Relaxed point defects in P4S3 (Pnma)

Each is one defect in a periodic cell, named by the atoms that it adds and removes. Nearby atoms may have rearranged, and its site needn't be the most stable one. Unless it was free, the lattice is the bulk crystal's, which may come from another functional.

One P vacancy (P31S24, charge +1), relaxed in r2SCAN+rVV10:
55
Lattice="0 -9.5661 0 -10.4361 0 0 0 0 -13.7347" pbc="T T T"
P -0.147 -2.55 -13.717
P -9.614 -7.044 -13.47
P -4.911 -2.278 -13.254
S -8.47 -5.347 -13.249
S -7.022 -2.227 -13.182
S -4.512 -0.656 -11.966
S -4.578 -3.874 -11.92
S -0.316 -7.337 -11.774
P -7.885 -5.648 -11.263
P -7.435 -2.191 -11.123
P -9.269 -6.878 -10.362
P -4.562 -7.086 -10.285
P -5.671 -1.094 -10.282
P -5.699 -3.317 -10.237
P -0.612 -1.221 -10.232
P -0.585 -3.447 -10.147
P -2.938 -8.236 -9.266
P -2.895 -6.002 -9.262
P -2.297 -2.316 -9.257
S -6.095 -7.083 -8.863
S -9.84 -0.638 -8.63
S -9.791 -3.847 -8.502
S -3.763 -8.711 -7.403
S -3.689 -5.502 -7.398
P -10.145 -2.201 -7.229
S -1.814 -2.231 -7.221
P -5.04 -7.08 -7.023
P -5.419 -2.392 -6.689
P -0.467 -7.132 -6.57
S -6.81 -3.976 -6.553
S -8.791 -7.166 -6.521
S -6.721 -0.783 -6.268
S -0.861 -8.801 -5.329
S -0.81 -5.58 -5.175
S -4.494 -2.596 -4.802
P -7.73 -3.632 -4.709
P -8.348 -7.263 -4.482
P -7.667 -1.401 -4.51
P -10.109 -8.383 -3.677
P -10.068 -6.16 -3.551
P -6.117 -2.664 -3.488
P -4.565 -8.507 -3.417
P -4.621 -6.272 -3.382
P -0.814 -2.497 -3.209
P -2.924 -7.369 -2.415
P -2.376 -3.693 -2.121
P -2.426 -1.455 -2.062
S -9.641 -2.494 -1.867
S -5.79 -9.058 -1.813
S -5.876 -5.835 -1.763
S -9.06 -8.479 -0.83
P -5.55 -7.457 -0.452
S -3.438 -7.399 -0.386
S -1.45 -4.192 -0.31
S -1.529 -0.989 -0.225

One P vacancy (P31S24, charge -1), loosely relaxed in r2SCAN+rVV10:
55
Lattice="0 -9.5661 0 -10.4361 0 0 0 0 -13.7347" pbc="T T T"
P -10.067 -7.361 -13.605
S -8.782 -8.871 -13.548
S -6.923 -2.405 -13.39
P -4.83 -2.45 -13.305
S -8.845 -5.585 -13.232
S -4.475 -0.767 -12.077
S -4.575 -3.975 -11.87
S -0.564 -7.324 -11.625
P -7.468 -2.25 -11.376
P -8.065 -5.886 -11.341
P -5.762 -1.12 -10.47
P -9.424 -6.989 -10.301
P -5.837 -3.351 -10.32
P -0.573 -1.287 -10.344
P -4.33 -7.158 -10.198
P -0.515 -3.511 -10.232
P -2.237 -2.392 -9.343
P -2.761 -8.318 -9.097
P -2.697 -6.083 -9.096
S -5.94 -7.116 -8.861
S -9.807 -0.664 -8.742
S -9.721 -3.887 -8.572
S -3.685 -8.775 -7.279
S -3.606 -5.575 -7.28
S -1.756 -2.285 -7.302
P -10.089 -2.222 -7.341
P -4.989 -7.145 -6.983
P -5.392 -2.434 -6.813
S -6.75 -4.028 -6.545
S -6.724 -0.827 -6.508
S -8.669 -7.245 -6.359
P -0.339 -7.196 -6.426
S -0.743 -8.8 -5.11
S -0.673 -5.593 -5.093
S -4.457 -2.463 -4.923
P -7.67 -3.562 -4.73
P -7.653 -1.318 -4.702
P -8.264 -7.275 -4.3
P -6.076 -2.463 -3.601
P -10.02 -8.354 -3.423
P -9.971 -6.125 -3.415
P -0.929 -2.49 -3.353
P -4.674 -8.301 -3.348
P -4.796 -6.079 -3.318
P -3.035 -7.111 -2.399
P -2.501 -1.347 -2.245
P -2.458 -3.578 -2.118
S -9.71 -2.383 -2.084
S -5.873 -8.884 -1.747
S -6.043 -5.673 -1.687
S -1.538 -0.729 -0.507
P -5.651 -7.286 -0.366
S -3.536 -7.158 -0.367
S -1.46 -3.936 -0.318
P -0.139 -2.277 -0.158

One S vacancy (P32S23, charge -2), loosely relaxed in r2SCAN+rVV10:
55
Lattice="0 -9.5661 0 -10.4361 0 0 0 0 -13.7347" pbc="T T T"
P -10.156 -7.163 -13.561
P -4.816 -2.372 -13.251
S -8.829 -8.767 -13.223
S -8.816 -5.567 -13.227
S -6.921 -2.381 -13.249
S -4.471 -3.992 -11.944
S -4.488 -0.754 -11.938
S -0.755 -7.155 -11.726
P -7.977 -8.276 -11.374
P -7.965 -6.056 -11.378
P -7.372 -2.389 -11.201
P -9.623 -7.155 -10.335
P -5.659 -3.501 -10.29
P -5.668 -1.267 -10.285
P -0.639 -3.506 -10.227
P -0.66 -1.261 -10.233
P -4.806 -7.177 -9.852
P -2.287 -2.395 -9.228
P -3.127 -8.27 -9.124
P -3.133 -6.072 -9.128
S -9.765 -3.982 -8.664
S -9.794 -0.752 -8.675
P -10.051 -2.366 -7.339
S -1.702 -2.386 -7.218
S -3.417 -8.766 -6.983
S -3.419 -5.574 -6.988
P -5.294 -2.399 -6.809
S -6.651 -4.002 -6.594
S -6.642 -0.79 -6.577
P -0.333 -7.204 -6.478
S -8.647 -7.204 -6.441
P -4.645 -7.169 -6.36
S -0.666 -5.572 -5.161
S -0.662 -8.814 -5.129
S -4.452 -2.411 -4.873
P -7.656 -3.52 -4.83
P -7.65 -1.282 -4.816
P -8.2 -7.188 -4.397
P -5.094 -8.281 -3.653
P -5.115 -6.078 -3.649
P -6.127 -2.412 -3.631
P -9.906 -8.293 -3.496
P -9.91 -6.067 -3.518
P -0.852 -2.407 -3.341
P -3.243 -7.165 -3.121
P -2.441 -3.519 -2.218
P -2.432 -1.267 -2.236
S -9.667 -2.406 -2.017
S -5.916 -8.805 -1.714
S -5.947 -5.578 -1.706
S -3.247 -7.17 -0.992
P -5.325 -7.188 -0.492
S -1.512 -3.995 -0.403
S -1.5 -0.775 -0.427
P -0.174 -2.388 -0.128

One S vacancy (P32S23, charge -1, atomic moments summing to 0.5 μB), loosely relaxed in r2SCAN+rVV10:
55
Lattice="0 -9.5661 0 -10.4361 0 0 0 0 -13.7347" pbc="T T T"
P -10.141 -7.158 -13.614
S -8.818 -8.763 -13.259
S -8.806 -5.561 -13.262
S -6.942 -2.373 -13.296
P -4.837 -2.375 -13.29
S -4.505 -3.997 -11.987
S -4.505 -0.761 -11.976
S -0.758 -7.151 -11.8
P -7.996 -8.275 -11.396
P -7.985 -6.052 -11.4
P -7.409 -2.381 -11.251
P -9.652 -7.153 -10.382
P -4.533 -7.163 -10.251
P -5.701 -3.502 -10.339
P -0.596 -3.5 -10.253
P -5.701 -1.269 -10.331
P -0.604 -1.262 -10.257
P -2.976 -8.258 -9.313
P -2.977 -6.072 -9.304
P -2.265 -2.385 -9.284
S -9.767 -3.982 -8.655
S -9.78 -0.762 -8.662
P -10.069 -2.372 -7.326
S -1.728 -2.382 -7.258
S -3.562 -8.76 -7.21
S -3.563 -5.588 -7.201
P -5.349 -2.394 -6.791
P -4.752 -7.175 -6.606
P -0.34 -7.193 -6.503
S -6.701 -3.998 -6.532
S -6.682 -0.781 -6.503
S -8.661 -7.187 -6.447
S -0.688 -8.802 -5.165
S -0.702 -5.585 -5.173
S -4.449 -2.419 -4.879
P -7.661 -3.518 -4.744
P -7.647 -1.279 -4.722
P -8.231 -7.181 -4.397
P -6.088 -2.419 -3.587
P -9.952 -8.298 -3.515
P -9.961 -6.07 -3.519
P -4.935 -8.3 -3.403
P -4.947 -6.07 -3.398
P -0.809 -2.411 -3.313
P -3.132 -7.18 -2.668
P -2.409 -3.518 -2.201
P -2.398 -1.272 -2.22
S -9.644 -2.412 -1.967
S -5.938 -8.804 -1.635
S -5.955 -5.586 -1.626
S -3.375 -7.184 -0.585
S -1.506 -3.99 -0.375
S -1.491 -0.783 -0.4
P -5.48 -7.196 -0.333
P -0.161 -2.39 -0.085

One interstitial P atom (P33S24, charge +1), loosely relaxed in r2SCAN+rVV10:
57
Lattice="0 -9.5661 0 -10.4361 0 0 0 0 -13.7347" pbc="T T T"
P -0.642 -2.398 -13.627
S -8.884 -8.777 -13.403
S -8.88 -5.565 -13.396
P -4.96 -2.371 -13.209
S -7.017 -2.382 -12.853
S -4.426 -3.998 -11.961
S -4.439 -0.746 -11.953
S -0.787 -7.173 -11.911
P -10.082 -2.403 -11.693
P -8.025 -8.295 -11.555
P -8.023 -6.055 -11.551
P -7.149 -2.384 -10.75
P -9.663 -7.175 -10.512
P -0.72 -3.987 -10.492
P -0.716 -0.808 -10.504
P -4.299 -7.139 -10.178
P -5.317 -3.495 -10.142
P -5.325 -1.264 -10.137
P -2.119 -2.392 -9.724
P -2.723 -8.264 -9.05
P -2.73 -6.023 -9.03
S -5.925 -7.153 -8.869
S -9.767 -4.089 -8.881
S -9.771 -0.682 -8.889
P -10.085 -2.383 -7.663
S -1.773 -2.385 -7.682
S -3.647 -8.763 -7.249
S -3.655 -5.561 -7.221
P -4.999 -7.168 -6.969
P -5.449 -2.384 -6.765
P -0.317 -7.177 -6.472
S -6.794 -3.982 -6.484
S -8.65 -7.17 -6.446
S -6.771 -0.777 -6.439
S -0.661 -8.796 -5.154
S -0.674 -5.563 -5.153
S -4.458 -2.419 -4.906
P -7.67 -3.518 -4.643
P -7.652 -1.279 -4.609
P -8.198 -7.171 -4.399
P -9.918 -8.29 -3.506
P -9.925 -6.059 -3.506
P -6.05 -2.428 -3.549
P -4.707 -8.293 -3.419
P -4.736 -6.063 -3.403
P -0.586 -2.388 -3.052
P -2.988 -7.164 -2.529
P -2.382 -3.517 -2.265
P -2.372 -1.248 -2.26
S -5.871 -8.821 -1.763
S -5.912 -5.587 -1.739
S -9.681 -2.401 -1.451
S -3.439 -7.182 -0.479
P -5.547 -7.209 -0.438
S -1.821 -4.054 -0.321
S -1.808 -0.731 -0.312
P -10.213 -7.169 -0.009

One interstitial P atom (P33S24, charge +3), relaxed in r2SCAN+rVV10:
57
Lattice="0 -9.5661 0 -10.4361 0 0 0 0 -13.7347" pbc="T T T"
P -10.285 -7.512 -13.587
S -6.793 -2.376 -13.453
S -9.08 -5.819 -13.396
P -4.71 -2.158 -13.309
S -8.996 -9.057 -13.009
S -4.291 -3.784 -12.028
S -4.705 -0.598 -11.828
P -7.999 -6.115 -11.614
S -0.691 -7.174 -11.509
P -7.413 -2.565 -11.465
P -7.95 -8.317 -11.354
P -1.962 -8.983 -11.161
P -5.665 -3.536 -10.468
P -0.644 -3.175 -10.362
P -5.934 -1.338 -10.306
P -9.436 -7.081 -10.193
P -4.645 -6.694 -10.202
P -0.867 -0.979 -9.932
P -2.993 -7.942 -9.444
P -2.393 -2.401 -9.141
P -2.942 -5.748 -9.031
S -9.638 -3.566 -8.916
S -6.041 -7.155 -8.735
S -10.038 -0.374 -8.426
S -3.537 -9.012 -7.772
P -10.075 -2.212 -7.317
S -1.73 -2.499 -7.169
S -3.581 -5.818 -7.068
P -4.873 -7.52 -6.997
P -5.393 -2.556 -6.883
S -6.711 -0.922 -6.638
S -8.656 -7.272 -6.465
S -6.76 -4.124 -6.531
P -0.324 -7.142 -6.44
S -0.753 -8.755 -5.144
S -0.556 -5.529 -5.111
S -4.408 -2.49 -5.029
P -7.582 -1.319 -4.767
P -7.616 -3.57 -4.699
P -8.174 -7.33 -4.423
P -5.989 -2.433 -3.659
P -9.942 -8.348 -3.507
P -9.808 -6.115 -3.482
P -4.678 -6.169 -3.406
P -0.763 -2.424 -3.374
P -4.732 -8.398 -3.318
P -3.005 -7.295 -2.422
P -2.399 -3.545 -2.332
P -2.358 -1.302 -2.276
S -9.602 -2.495 -2.019
S -5.889 -5.568 -1.805
S -5.977 -8.801 -1.683
S -1.534 -4.099 -0.507
S -3.508 -7.194 -0.38
P -5.618 -7.141 -0.433
S -1.445 -0.905 -0.425
P -0.145 -2.556 -0.167

One interstitial P atom (P33S24, charge -1), loosely relaxed in r2SCAN+rVV10:
57
Lattice="0 -9.5661 0 -10.4361 0 0 0 0 -13.7347" pbc="T T T"
P -10.127 -7.081 -13.682
S -6.957 -2.325 -13.308
S -8.833 -5.488 -13.163
P -4.861 -2.329 -13.204
S -8.862 -8.691 -13.147
S -0.905 -7.069 -11.978
S -4.6 -3.937 -11.861
S -4.588 -0.705 -11.877
P -7.535 -2.311 -11.292
P -8.246 -8.2 -11.207
P -8.23 -5.963 -11.221
P -9.981 -7.059 -10.366
P -3.879 -7.089 -10.272
P -5.882 -3.429 -10.283
P -0.603 -3.414 -10.287
P -5.873 -1.196 -10.298
P -0.62 -1.196 -10.307
P -2.272 -2.31 -9.296
S -5.666 -7.089 -9.211
P -2.49 -8.265 -8.988
P -2.451 -6.042 -8.894
S -9.765 -3.89 -8.705
S -9.772 -0.679 -8.738
S -8.241 -6.573 -7.73
S -3.691 -8.813 -7.377
P -10.04 -2.279 -7.39
S -1.706 -2.291 -7.275
P -5.043 -7.191 -7.193
S -3.621 -5.612 -7.225
P -5.247 -2.406 -6.751
S -6.608 -3.999 -6.587
P -8.87 -7.984 -6.471
S -6.595 -0.815 -6.486
P -0.558 -7.591 -6.251
S -0.652 -5.769 -5.206
P -7.577 -3.583 -4.787
S -4.357 -2.476 -4.837
S -0.842 -8.955 -4.695
P -7.572 -1.346 -4.712
P -8.192 -7.402 -4.438
P -9.76 -6.096 -3.602
P -6.028 -2.506 -3.582
P -4.931 -6.096 -3.385
P -9.828 -8.29 -3.261
P -4.788 -8.317 -3.347
P -0.95 -2.576 -3.282
P -3.125 -7.082 -2.493
P -2.476 -1.337 -2.2
P -2.51 -3.569 -2.022
S -9.734 -2.491 -2.001
S -5.907 -8.862 -1.666
S -6.111 -5.647 -1.713
S -1.499 -0.732 -0.456
P -5.638 -7.208 -0.371
S -3.535 -7.075 -0.44
S -1.541 -3.927 -0.209
P -0.165 -2.328 -0.087

One interstitial P atom (P33S24, charge -3), loosely relaxed in r2SCAN+rVV10:
57
Lattice="0 -9.5661 0 -10.4361 0 0 0 0 -13.7347" pbc="T T T"
P -10.367 -7.028 -13.53
S -9.272 -5.238 -13.36
S -6.892 -2.536 -13.249
S -8.85 -8.432 -13.131
P -5.079 -3.657 -12.865
P -5.981 -5.733 -12.825
S -3.92 -1.127 -12.321
S -1.066 -7.047 -11.784
P -7.893 -5.531 -11.772
P -7.304 -1.348 -11.605
P -8.279 -7.615 -11.234
P -5.321 -0.403 -11.08
S -5.112 -3.802 -10.707
P -0.708 -3.386 -10.284
P -0.568 -1.139 -10.26
P -10.08 -7.414 -10.182
P -4.257 -7.2 -10.158
P -6.13 -2.177 -9.936
P -2.29 -2.177 -9.275
P -2.707 -5.984 -9.089
P -2.704 -8.218 -8.953
S -5.877 -7.067 -8.832
S -9.881 -4.006 -8.72
S -9.705 -0.755 -8.651
P -10.042 -2.393 -7.377
S -3.587 -5.397 -7.296
S -1.707 -2.263 -7.254
S -3.642 -8.588 -7.121
P -4.976 -6.952 -6.925
S -6.739 -3.934 -6.728
P -5.35 -2.333 -6.712
P -0.235 -7.296 -6.525
S -8.569 -7.197 -6.454
S -6.699 -0.772 -6.265
S -0.523 -8.919 -5.201
S -0.661 -5.707 -5.208
P -7.726 -3.696 -4.912
S -4.528 -2.611 -4.791
P -7.707 -1.487 -4.58
P -8.15 -7.178 -4.392
P -4.374 -8.321 -3.899
P -4.546 -6.206 -3.851
P -6.203 -2.801 -3.552
P -9.839 -8.366 -3.527
P -9.947 -6.156 -3.516
P -0.921 -2.567 -3.36
P -2.924 -7.102 -2.801
S -5.622 -9.238 -2.339
P -2.297 -1.127 -2.327
P -2.6 -3.333 -2.082
S -9.698 -2.667 -2.091
S -6.339 -6.162 -1.097
S -3.35 -7.582 -0.705
P -5.392 -8.07 -0.612
S -1.216 -0.619 -0.614
S -1.682 -3.769 -0.27
P -0.122 -2.338 -0.18

One interstitial P atom (P33S24, charge +2, atomic moments summing to 0.6 μB), loosely relaxed in r2SCAN+rVV10:
57
Lattice="0 -9.5661 0 -10.4361 0 0 0 0 -13.7347" pbc="T T T"
P -10.244 -7.168 -13.67
P -0.687 -2.402 -13.682
S -8.91 -8.776 -13.362
S -8.903 -5.566 -13.359
P -4.945 -2.367 -13.208
S -7.005 -2.393 -12.849
S -4.401 -3.991 -11.954
S -4.433 -0.746 -11.939
S -0.747 -7.166 -11.775
P -10.086 -2.416 -11.737
P -7.972 -8.292 -11.55
P -7.967 -6.057 -11.549
P -7.136 -2.402 -10.751
P -0.735 -0.89 -10.454
P -9.565 -7.172 -10.431
P -0.76 -3.907 -10.426
P -4.31 -7.138 -10.218
P -5.305 -3.504 -10.137
P -5.328 -1.266 -10.126
P -2.227 -2.381 -9.672
P -2.728 -8.267 -9.097
P -2.733 -6.025 -9.079
S -5.907 -7.145 -8.877
S -9.773 -4.043 -8.884
S -9.774 -0.725 -8.891
P -10.137 -2.381 -7.607
S -1.825 -2.377 -7.646
S -3.62 -8.76 -7.281
S -3.621 -5.551 -7.256
P -4.966 -7.158 -6.98
P -5.474 -2.379 -6.78
S -8.652 -7.16 -6.463
P -0.318 -7.173 -6.478
S -6.815 -3.981 -6.497
S -6.795 -0.77 -6.447
S -0.655 -8.794 -5.163
S -0.675 -5.562 -5.157
S -4.467 -2.415 -4.933
P -7.676 -3.52 -4.643
P -7.659 -1.277 -4.607
P -8.184 -7.163 -4.417
P -6.049 -2.429 -3.563
P -9.902 -8.287 -3.52
P -9.912 -6.057 -3.517
P -4.698 -8.295 -3.424
P -4.726 -6.066 -3.407
P -0.578 -2.392 -3.08
P -2.976 -7.168 -2.534
P -2.381 -3.527 -2.311
P -2.379 -1.255 -2.306
S -5.856 -8.822 -1.76
S -5.896 -5.593 -1.734
S -9.691 -2.4 -1.459
S -3.42 -7.186 -0.479
P -5.531 -7.213 -0.434
S -1.844 -4.07 -0.359
S -1.841 -0.731 -0.346

One interstitial P atom (P33S24, charge -2, atomic moments summing to 0.5 μB), loosely relaxed in r2SCAN+rVV10:
57
Lattice="0 -9.5661 0 -10.4361 0 0 0 0 -13.7347" pbc="T T T"
P -10.407 -6.922 -13.596
S -6.845 -2.72 -13.289
S -9.02 -8.445 -13.165
S -9.257 -5.216 -13.212
P -5.964 -5.859 -12.666
P -5.021 -3.678 -12.677
S -3.967 -1.412 -12.438
S -1.16 -7.081 -11.847
P -7.305 -1.332 -11.814
P -7.909 -5.656 -11.618
P -8.386 -7.775 -11.277
P -5.315 -0.395 -11.303
S -5.279 -3.751 -10.538
P -10.218 -7.152 -10.265
P -0.603 -3.312 -10.338
P -0.489 -1.077 -10.315
P -4.158 -7.161 -10.112
P -6.238 -1.994 -9.977
P -2.224 -2.109 -9.354
P -2.661 -5.955 -8.954
P -2.631 -8.192 -8.841
S -5.829 -7.097 -8.848
S -9.791 -3.877 -8.75
S -9.663 -0.656 -8.695
P -10.011 -2.281 -7.396
S -1.677 -2.186 -7.323
S -3.627 -5.403 -7.199
S -3.643 -8.606 -7.058
P -5.001 -6.988 -6.906
S -6.748 -3.895 -6.794
P -5.363 -2.29 -6.777
P -0.208 -7.292 -6.481
S -8.544 -7.191 -6.419
S -6.701 -0.735 -6.29
S -0.506 -8.92 -5.17
S -0.653 -5.702 -5.183
P -7.719 -3.69 -4.965
S -4.511 -2.611 -4.879
P -7.681 -1.482 -4.602
P -8.123 -7.174 -4.357
P -4.414 -8.291 -3.861
P -4.604 -6.172 -3.7
P -6.169 -2.818 -3.621
P -9.808 -8.371 -3.498
P -9.93 -6.159 -3.496
P -0.889 -2.619 -3.399
P -2.936 -7.12 -2.744
P -2.303 -1.186 -2.407
S -5.64 -9.283 -2.325
P -2.569 -3.394 -2.137
S -9.677 -2.679 -2.113
S -6.35 -6.255 -0.941
S -3.371 -7.678 -0.657
S -1.254 -0.623 -0.689
P -5.405 -8.176 -0.565
S -1.657 -3.766 -0.3
P -0.12 -2.313 -0.226

P in place of one S atom (P33S23, charge +1), loosely relaxed in r2SCAN+rVV10:
56
Lattice="0 -9.5661 0 -10.4361 0 0 0 0 -13.7347" pbc="T T T"
S -0.795 -0.547 -13.675
P -10.174 -2.503 -13.616
S -8.964 -5.727 -13.498
S -6.894 -2.594 -13.231
P -4.806 -2.411 -13.22
P -8.616 -8.801 -11.884
S -1.062 -6.973 -11.903
S -4.356 -4.002 -11.913
S -4.613 -0.781 -11.903
P -8.119 -6.624 -11.761
P -7.371 -2.636 -11.187
P -9.87 -7.425 -10.655
P -5.584 -3.609 -10.263
P -5.769 -1.38 -10.254
P -4.421 -7.171 -10.231
P -0.519 -3.589 -10.214
P -0.469 -1.36 -10.18
P -2.194 -2.444 -9.273
P -2.815 -8.31 -9.159
P -2.833 -6.07 -9.095
S -6.025 -7.223 -8.898
S -9.734 -4.128 -8.613
S -9.665 -0.899 -8.565
S -3.71 -8.845 -7.353
S -3.737 -5.65 -7.264
P -10.026 -2.519 -7.262
S -1.696 -2.475 -7.241
P -5.072 -7.266 -7.012
P -5.344 -2.416 -6.726
S -8.733 -7.121 -6.537
P -0.403 -7.032 -6.52
S -6.713 -3.998 -6.443
S -6.675 -0.805 -6.415
S -0.784 -8.657 -5.229
S -0.664 -5.44 -5.141
S -4.393 -2.451 -4.836
P -7.607 -3.522 -4.62
P -7.575 -1.282 -4.598
P -8.232 -7.175 -4.507
P -9.974 -8.237 -3.609
P -4.934 -6.062 -3.487
P -9.883 -6.009 -3.547
P -5.997 -2.439 -3.501
P -4.722 -8.288 -3.437
P -0.596 -2.062 -3.051
P -3.123 -6.981 -2.559
P -2.338 -2.81 -1.886
P -1.822 -0.624 -1.855
S -5.848 -8.855 -1.758
S -6.152 -5.641 -1.838
S -9.388 -2.455 -1.812
P -5.661 -7.183 -0.487
S -3.571 -6.977 -0.509
P -9.482 -8.745 -0.182
P -0.243 -6.885 -0.092
S -1.491 -3.601 -0.126

P in place of one S atom (P33S23, charge -1), loosely relaxed in r2SCAN+rVV10:
56
Lattice="0 -9.5661 0 -10.4361 0 0 0 0 -13.7347" pbc="T T T"
P -10.234 -7.181 -13.604
S -8.879 -5.583 -13.357
S -8.883 -8.775 -13.327
S -6.938 -2.386 -13.264
P -4.834 -2.363 -13.277
S -4.465 -3.973 -11.972
S -4.498 -0.748 -11.966
S -0.687 -7.16 -11.695
P -7.904 -6.041 -11.553
P -7.909 -8.287 -11.528
P -7.382 -2.393 -11.212
P -9.479 -7.148 -10.396
P -5.653 -3.489 -10.313
P -5.678 -1.261 -10.311
P -4.398 -7.136 -10.223
P -0.524 -3.5 -10.229
P -0.542 -1.266 -10.241
P -2.225 -2.39 -9.306
P -2.815 -8.282 -9.122
P -2.797 -6.038 -9.094
P -6.106 -7.134 -8.966
S -9.731 -3.978 -8.606
S -9.755 -0.756 -8.624
S -3.718 -8.759 -7.305
S -3.683 -5.599 -7.256
P -10.068 -2.364 -7.289
S -1.733 -2.378 -7.27
P -5.149 -7.169 -7.074
P -5.417 -2.399 -6.77
S -8.761 -7.192 -6.468
P -0.433 -7.198 -6.472
S -6.766 -3.996 -6.473
S -6.754 -0.794 -6.456
S -0.758 -8.805 -5.131
S -0.768 -5.581 -5.146
S -4.46 -2.415 -4.886
P -7.664 -3.52 -4.656
P -7.655 -1.283 -4.643
P -8.283 -7.182 -4.431
P -9.985 -8.296 -3.502
P -9.993 -6.07 -3.513
P -6.062 -2.413 -3.548
P -4.73 -8.295 -3.432
P -4.745 -6.069 -3.427
P -0.821 -2.408 -3.294
P -3.017 -7.174 -2.525
P -2.418 -3.517 -2.179
P -2.407 -1.279 -2.186
S -9.652 -2.412 -1.954
S -5.902 -8.8 -1.771
S -5.922 -5.589 -1.762
S -3.456 -7.183 -0.474
P -5.562 -7.195 -0.436
S -1.508 -3.999 -0.362
S -1.494 -0.794 -0.372
P -0.158 -2.401 -0.069

S in place of one P atom (P31S25, charge +1), relaxed in r2SCAN+rVV10:
56
Lattice="0 -9.5661 0 -10.4361 0 0 0 0 -13.7347" pbc="T T T"
P -10.215 -7.169 -13.723
S -8.891 -8.804 -13.464
S -8.884 -5.54 -13.463
P -4.932 -2.358 -13.304
S -7.042 -2.377 -13.25
S -4.555 -3.973 -11.996
S -4.582 -0.756 -11.972
P -7.818 -8.275 -11.787
S -0.621 -7.166 -11.784
P -7.812 -6.062 -11.784
P -7.471 -2.392 -11.195
S -9.404 -7.164 -10.59
P -5.719 -3.496 -10.323
P -0.518 -3.497 -10.251
P -5.737 -1.273 -10.305
P -0.533 -1.268 -10.261
P -4.452 -7.141 -10.186
P -2.238 -2.39 -9.343
P -2.843 -8.284 -9.13
P -2.829 -6.04 -9.108
S -6.045 -7.147 -8.837
S -9.748 -3.982 -8.617
S -9.771 -0.752 -8.631
S -3.729 -8.777 -7.307
S -3.711 -5.577 -7.275
P -10.088 -2.364 -7.292
S -1.756 -2.381 -7.304
P -5.054 -7.173 -6.961
P -5.437 -2.398 -6.763
S -6.785 -3.995 -6.464
S -8.703 -7.184 -6.393
P -0.372 -7.199 -6.385
S -6.766 -0.79 -6.437
S -0.692 -8.813 -5.06
S -0.718 -5.583 -5.073
S -4.458 -2.421 -4.896
P -7.667 -3.523 -4.631
P -7.651 -1.281 -4.611
P -8.209 -7.175 -4.357
P -9.926 -6.066 -3.45
P -6.047 -2.422 -3.54
P -9.909 -8.3 -3.441
P -4.672 -8.3 -3.34
P -4.692 -6.067 -3.339
P -0.834 -2.414 -3.297
P -2.969 -7.17 -2.421
P -2.448 -3.518 -2.202
P -2.436 -1.279 -2.218
S -9.678 -2.41 -1.939
S -5.864 -8.816 -1.703
S -5.895 -5.576 -1.7
P -5.532 -7.193 -0.399
S -3.433 -7.172 -0.372
S -1.563 -3.984 -0.363
S -1.551 -0.793 -0.385
P -0.21 -2.391 -0.071

S in place of one P atom (P31S25, charge -1), loosely relaxed in r2SCAN+rVV10:
56
Lattice="0 -9.5661 0 -10.4361 0 0 0 0 -13.7347" pbc="T T T"
P -4.902 -2.251 -13.273
S -6.987 -2.026 -13.336
S -8.892 -5.246 -13.04
S -0.619 -7.414 -12.001
S -4.762 -3.937 -12.009
S -4.435 -0.733 -11.881
S -7.807 -8.123 -11.434
P -8.071 -6.025 -11.284
P -7.513 -2.079 -11.311
P -9.58 -7.426 -10.517
P -5.95 -3.386 -10.379
P -5.738 -1.168 -10.298
P -4.45 -7.02 -10.183
P -0.485 -3.561 -10.221
P -0.586 -1.337 -10.174
P -2.805 -8.287 -9.333
P -2.224 -2.546 -9.249
P -2.734 -6.072 -9.1
S -5.945 -7.124 -8.721
S -9.66 -4.03 -8.617
S -9.83 -0.807 -8.541
S -3.603 -8.949 -7.522
P -10.06 -2.464 -7.252
S -3.492 -5.75 -7.177
S -1.722 -2.576 -7.213
P -4.852 -7.346 -6.946
P -5.39 -2.603 -6.765
P -0.195 -7.182 -6.534
S -6.716 -0.989 -6.498
S -6.724 -4.198 -6.4
S -8.551 -7.479 -6.239
S -0.903 -8.731 -5.311
S -0.458 -5.568 -5.174
S -4.41 -2.524 -4.9
P -7.591 -3.656 -4.575
P -7.61 -1.416 -4.648
P -8.355 -7.585 -4.142
P -10.3 -8.476 -3.462
P -5.993 -2.484 -3.535
P -4.558 -8.262 -3.36
P -9.99 -6.256 -3.408
P -4.854 -6.057 -3.376
P -0.851 -2.521 -3.217
P -3.009 -6.923 -2.455
P -2.428 -1.256 -2.283
P -2.469 -3.476 -1.996
S -9.693 -2.39 -1.877
S -5.671 -8.909 -1.721
S -6.103 -5.699 -1.736
S -8.921 -8.174 -0.869
S -1.563 -0.552 -0.525
P -5.581 -7.252 -0.406
S -3.487 -6.966 -0.412
P -10.185 -6.782 -0.163
S -1.581 -3.727 -0.119
P -0.232 -2.106 -0.026
